Relaxed structures: P-3m1 Ta2C(0001) on P63mc GaN(0001)A

4 cells of Ta2C(0001) on 4 of GaN(0001)A, with [1-210] along [11-20]; the film is strained by +2.6% and +2.6% in the plane and −1.5% along its normal. The learned potential PET-MAD placed the film on the substrate, for up to three pairs of terminations. DFT then relaxed up to 6 Å on each side of the interface, with the rest of the substrate held and the rest of the film rigid, and the same atoms of each slab alone.

The interface (12 C, 36 Ga, 36 N and 24 Ta atoms), relaxed in r2SCAN+rVV10:
108
Lattice="6.3647 0 0 -3.1824 5.512 0 0 0 50.4" pbc="T T F"
N 1.593 0.886 7.216
N -0.026 3.689 7.218
N 3.21 3.69 7.216
Ga 0.217 1.96 7.824
Ga 2.969 1.961 7.822
Ga 1.592 4.343 7.823
Ga -1.589 4.594 7.761
N -0.011 1.831 9.757
N 3.195 1.831 9.756
N -1.59 4.594 9.78
N 1.592 4.606 9.756
Ga 1.593 0.893 10.391
Ga 4.774 0.918 10.389
Ga -0.022 3.688 10.39
Ga 3.207 3.688 10.391
N 1.591 0.919 12.339
N 4.774 0.919 12.339
N 0 3.675 12.339
N 3.182 3.675 12.339
Ga 0 1.837 12.978
Ga 3.182 1.837 12.978
Ga -1.591 4.593 12.978
Ga 1.591 4.593 12.978
N 0 1.837 14.931
N 3.182 1.837 14.931
N -1.591 4.593 14.931
N 1.591 4.593 14.931
Ga 1.591 0.919 15.57
Ga 4.774 0.919 15.57
Ga 0 3.675 15.57
Ga 3.182 3.675 15.57
N 1.591 0.919 17.522
N 4.774 0.919 17.522
N 0 3.675 17.522
N 3.182 3.675 17.522
Ga 0 1.837 18.161
Ga 3.182 1.837 18.161
Ga -1.591 4.593 18.161
Ga 1.591 4.593 18.161
N 0 1.837 20.113
N 3.182 1.837 20.113
N -1.591 4.593 20.113
N 1.591 4.593 20.113
Ga 1.591 0.919 20.753
Ga 4.774 0.919 20.753
Ga 0 3.675 20.753
Ga 3.182 3.675 20.753
N 1.591 0.919 22.705
N 4.774 0.919 22.705
N 0 3.675 22.705
N 3.182 3.675 22.705
Ga 0 1.837 23.344
Ga 3.182 1.837 23.344
Ga -1.591 4.593 23.344
Ga 1.591 4.593 23.344
N -0.002 1.837 25.318
N 3.181 1.853 25.292
N -1.606 4.585 25.292
N 1.603 4.585 25.293
Ga 1.616 0.903 25.911
Ga 4.745 0.903 25.912
Ga -0.002 3.705 25.912
Ga 3.181 3.674 25.979
N 1.629 0.895 27.851
N 4.731 0.895 27.854
N -0.003 3.72 27.854
N 3.179 3.674 27.976
Ga -0.002 1.836 28.227
Ga 3.178 1.814 28.657
Ga -1.575 4.605 28.657
Ga 1.569 4.604 28.656
N 0 1.833 30.088
Ta 1.561 0.932 31.104
Ta 4.801 0.931 31.101
Ta -0.001 3.638 31.101
Ta 3.184 3.67 31.104
C 1.592 2.755 32.315
C 4.769 2.755 32.317
C -0.001 5.508 32.327
C 3.18 5.505 32.315
Ta -0.005 1.836 33.526
Ta 3.18 1.838 33.505
Ta -1.597 4.589 33.505
Ta 1.593 4.588 33.505
Ta 1.592 0.914 35.942
Ta 4.775 0.914 35.942
Ta 0.001 3.67 35.942
Ta 3.184 3.67 35.942
C 1.593 2.751 37.161
C 4.775 2.751 37.161
C 0.001 5.507 37.161
C 3.184 5.507 37.161
Ta 0.001 1.832 38.38
Ta 3.184 1.832 38.38
Ta -1.59 4.588 38.38
Ta 1.593 4.588 38.38
Ta 1.593 0.915 40.798
Ta 4.775 0.915 40.798
Ta 0.002 3.671 40.798
Ta 3.184 3.671 40.798
C 1.593 2.752 41.988
C 4.775 2.752 41.988
C 0.001 5.508 41.988
C 3.184 5.508 41.988
Ta 0 1.83 43.198
Ta 3.182 1.83 43.198
Ta -1.591 4.586 43.198
Ta 1.591 4.586 43.198

The strained slab of P-3m1 Ta2C(0001) alone (12 C and 24 Ta atoms), relaxed in r2SCAN+rVV10:
36
Lattice="6.3647 0 0 -3.1824 5.512 0 0 0 25.6" pbc="T T F"
Ta 1.587 0.91 6.735
Ta 4.769 0.91 6.735
Ta -0.004 3.666 6.735
Ta 3.178 3.666 6.735
C 1.586 2.748 7.915
C 4.769 2.748 7.915
C -0.005 5.504 7.915
C 3.178 5.504 7.915
Ta -0.003 1.829 9.14
Ta 3.179 1.828 9.14
Ta -1.595 4.585 9.14
Ta 1.588 4.585 9.14
Ta 1.582 0.914 11.582
Ta 4.764 0.914 11.582
Ta -0.009 3.67 11.582
Ta 3.173 3.67 11.582
C 1.582 2.751 12.8
C 4.764 2.751 12.8
C -0.009 5.507 12.8
C 3.173 5.507 12.8
Ta -0.009 1.832 14.019
Ta 3.173 1.832 14.019
Ta -1.6 4.588 14.019
Ta 1.582 4.588 14.019
Ta 1.582 0.915 16.437
Ta 4.765 0.915 16.437
Ta -0.009 3.671 16.437
Ta 3.173 3.671 16.437
C 1.582 2.752 17.627
C 4.764 2.752 17.627
C -0.009 5.508 17.627
C 3.173 5.508 17.627
Ta -0.011 1.831 18.837
Ta 3.171 1.831 18.837
Ta -1.602 4.587 18.837
Ta 1.58 4.587 18.837

The interface (12 C, 36 Ga, 36 N and 24 Ta atoms), relaxed in r2SCAN+rVV10:
108
Lattice="6.3647 0 0 -3.1824 5.512 0 0 0 50.4" pbc="T T F"
Ga 3.207 3.675 6.679
N 3.183 3.672 8.612
N 1.587 0.918 8.759
N 4.774 0.918 8.758
N -0.002 3.671 8.759
Ga -0.001 1.836 9.152
Ga 3.182 1.805 9.204
Ga -1.565 4.608 9.205
Ga 1.565 4.607 9.202
N 0.001 1.837 11.216
N 3.183 1.847 11.212
N -1.599 4.588 11.213
N 1.6 4.588 11.211
Ga 1.589 0.92 11.784
Ga 4.778 0.92 11.784
Ga 0.001 3.671 11.784
Ga 3.183 3.675 11.809
N 1.591 0.919 13.768
N 4.774 0.919 13.768
N 0 3.675 13.768
N 3.182 3.675 13.768
Ga 0 1.837 14.407
Ga 3.182 1.837 14.407
Ga -1.591 4.593 14.407
Ga 1.591 4.593 14.407
N 0 1.837 16.359
N 3.182 1.837 16.359
N -1.591 4.593 16.359
N 1.591 4.593 16.359
Ga 1.591 0.919 16.998
Ga 4.774 0.919 16.998
Ga 0 3.675 16.998
Ga 3.182 3.675 16.998
N 1.591 0.919 18.951
N 4.774 0.919 18.951
N 0 3.675 18.951
N 3.182 3.675 18.951
Ga 0 1.837 19.59
Ga 3.182 1.837 19.59
Ga -1.591 4.593 19.59
Ga 1.591 4.593 19.59
N 0 1.837 21.542
N 3.182 1.837 21.542
N -1.591 4.593 21.542
N 1.591 4.593 21.542
Ga 1.591 0.919 22.181
Ga 4.774 0.919 22.181
Ga 0 3.675 22.181
Ga 3.182 3.675 22.181
N 1.591 0.919 24.134
N 4.774 0.919 24.134
N 0 3.675 24.134
N 3.182 3.675 24.134
Ga 0 1.837 24.773
Ga 3.182 1.837 24.773
Ga -1.591 4.593 24.773
Ga 1.591 4.593 24.773
N -0.02 1.848 26.738
N 3.201 1.848 26.738
N -1.592 4.571 26.738
N 1.59 4.593 26.724
Ga 1.59 0.918 27.218
Ga 4.773 0.881 27.407
Ga 0.031 3.693 27.407
Ga 3.15 3.693 27.406
N 1.59 0.917 29.164
N 4.772 0.889 29.364
N 0.024 3.688 29.364
N 3.156 3.688 29.362
Ga 0.01 1.83 29.704
Ga 3.17 1.831 29.704
Ga -1.594 4.604 29.704
Ta 4.771 0.848 31.614
Ta 0.058 3.709 31.614
Ta 3.12 3.709 31.616
Ta 1.59 0.917 31.71
C 4.769 2.756 32.798
C 1.588 2.773 32.906
C 0.012 5.503 32.904
C 3.165 5.503 32.905
Ta -0.009 1.84 34.062
Ta 3.188 1.839 34.062
Ta -1.592 4.585 34.062
Ta 1.589 4.593 34.102
Ta 1.583 0.921 36.515
Ta 4.765 0.921 36.515
Ta -0.009 3.678 36.515
Ta 3.174 3.678 36.515
C 3.174 0.003 37.733
C 6.356 0.003 37.733
C 1.583 2.759 37.733
C 4.765 2.759 37.733
Ta -0.008 1.84 38.952
Ta 3.174 1.84 38.952
Ta -1.599 4.596 38.952
Ta 1.583 4.596 38.952
Ta 1.583 0.923 41.37
Ta 4.766 0.923 41.37
Ta -0.008 3.679 41.37
Ta 3.174 3.679 41.37
C 3.174 0.003 42.56
C 6.356 0.003 42.56
C 1.583 2.759 42.56
C 4.765 2.759 42.56
Ta -0.01 1.838 43.77
Ta 3.172 1.838 43.77
Ta -1.601 4.594 43.77
Ta 1.581 4.594 43.77
